Relaxed structures: Im-3m Ta(110) on Fm-3m La(111)

8 cells of Ta(110) on 5 of La(111), with [001] along [1-21]; the film is strained by −0.3% and −2.3% in the plane and +1.7% along its normal. The learned potential PET-MAD placed the film on the substrate, for up to three pairs of terminations. DFT then relaxed up to 6 Å on each side of the interface, with the rest of the substrate held and the rest of the film rigid, and the same atoms of each slab alone.

The interface (La20Ta40), relaxed in r2SCAN+rVV10:
60
Lattice="0 6.4357 0 -9.2891 -3.2178 0 0 0 34.56" pbc="T T F"
La -7.428 -0.01 6.93
La -3.712 -0.01 6.93
La -9.286 3.208 6.93
La -5.57 3.208 6.93
La -1.854 3.208 6.93
La -7.425 -2.156 9.725
La -9.283 1.062 9.725
La -5.567 1.062 9.725
La -1.851 1.062 9.725
La -3.709 4.28 9.725
La -6.966 0.255 12.702
La -3.219 0.142 12.83
La -1.382 3.48 12.819
La -8.788 -3.017 12.888
La -4.996 3.413 12.857
La -6.902 -1.887 15.74
La -5.023 1.134 15.72
La -8.768 1.173 15.767
La -1.34 1.334 15.782
La -3.141 4.545 15.823
Ta -9.275 -0.999 18.492
Ta -4.701 -0.996 18.463
Ta -2.392 0.613 18.547
Ta -6.982 0.657 18.48
Ta -0.06 5.488 18.549
Ta -4.647 2.26 18.55
Ta -6.996 3.789 18.584
Ta -2.295 3.806 18.559
Ta -6.994 -0.982 20.844
Ta -4.665 0.609 20.84
Ta -4.67 3.842 20.849
Ta -0.024 3.829 20.846
Ta -0.023 0.622 20.851
Ta -6.988 2.221 20.853
Ta -2.348 2.226 20.858
Ta -2.345 5.443 20.857
Ta -4.667 -0.991 23.218
Ta -6.99 0.618 23.218
Ta -2.345 0.618 23.218
Ta -4.667 2.227 23.218
Ta -0.023 2.227 23.218
Ta -6.99 3.836 23.218
Ta -2.345 3.836 23.218
Ta -0.023 5.445 23.218
Ta -6.988 -0.992 25.61
Ta -4.666 0.617 25.61
Ta -0.022 0.617 25.61
Ta -6.988 2.226 25.61
Ta -2.344 2.226 25.61
Ta -4.666 3.835 25.61
Ta -0.022 3.835 25.61
Ta -2.344 5.444 25.61
Ta -4.662 -0.993 27.858
Ta -6.984 0.616 27.858
Ta -2.34 0.616 27.858
Ta -4.662 2.225 27.858
Ta -0.017 2.225 27.858
Ta -6.984 3.834 27.858
Ta -2.34 3.834 27.858
Ta -0.017 5.443 27.858

The slab of Fm-3m La(111) alone (La20), relaxed in r2SCAN+rVV10:
20
Lattice="0 6.4357 0 -9.2891 -3.2178 0 0 0 22.4" pbc="T T F"
La -7.428 -0.01 6.895
La -3.712 -0.01 6.895
La -9.286 3.208 6.895
La -5.57 3.208 6.895
La -1.854 3.208 6.895
La -7.425 -2.156 9.69
La -9.283 1.062 9.69
La -5.567 1.062 9.69
La -1.851 1.062 9.69
La -3.709 4.28 9.69
La -9.252 -1.456 12.748
La -5.532 -1.439 12.708
La -1.845 5.002 12.715
La -7.434 1.772 12.778
La -3.694 1.752 12.786
La -7.452 -0.192 15.574
La -3.762 -0.195 15.585
La -5.635 3.099 15.595
La -1.877 3.119 15.567
La -0.092 6.28 15.587

The strained slab of Im-3m Ta(110) alone (Ta40), relaxed in r2SCAN+rVV10:
40
Lattice="0 6.4357 0 -9.2891 -3.2178 0 0 0 22.4" pbc="T T F"
Ta -9.257 -0.976 6.563
Ta -4.613 -0.976 6.563
Ta -6.936 0.632 6.563
Ta -2.291 0.632 6.563
Ta -9.257 2.241 6.563
Ta -4.613 2.241 6.563
Ta -6.936 3.85 6.563
Ta -2.291 3.85 6.563
Ta -9.258 -2.585 8.843
Ta -6.936 -0.977 8.843
Ta -9.258 0.632 8.843
Ta -4.613 0.632 8.843
Ta -6.936 2.241 8.843
Ta -2.291 2.241 8.843
Ta -4.613 3.85 8.843
Ta -2.291 5.459 8.843
Ta -9.257 -0.977 11.202
Ta -4.612 -0.977 11.202
Ta -6.935 0.632 11.202
Ta -2.29 0.632 11.202
Ta -9.257 2.241 11.202
Ta -4.612 2.241 11.202
Ta -6.935 3.85 11.202
Ta -2.29 3.85 11.202
Ta -9.256 -2.586 13.594
Ta -6.933 -0.977 13.594
Ta -9.256 0.632 13.594
Ta -4.611 0.632 13.594
Ta -6.933 2.241 13.594
Ta -2.289 2.241 13.594
Ta -4.611 3.85 13.594
Ta -2.289 5.458 13.594
Ta -9.251 -0.979 15.842
Ta -4.607 -0.979 15.842
Ta -6.929 0.63 15.842
Ta -2.284 0.63 15.842
Ta -9.251 2.239 15.842
Ta -4.607 2.239 15.842
Ta -6.929 3.848 15.842
Ta -2.284 3.848 15.842
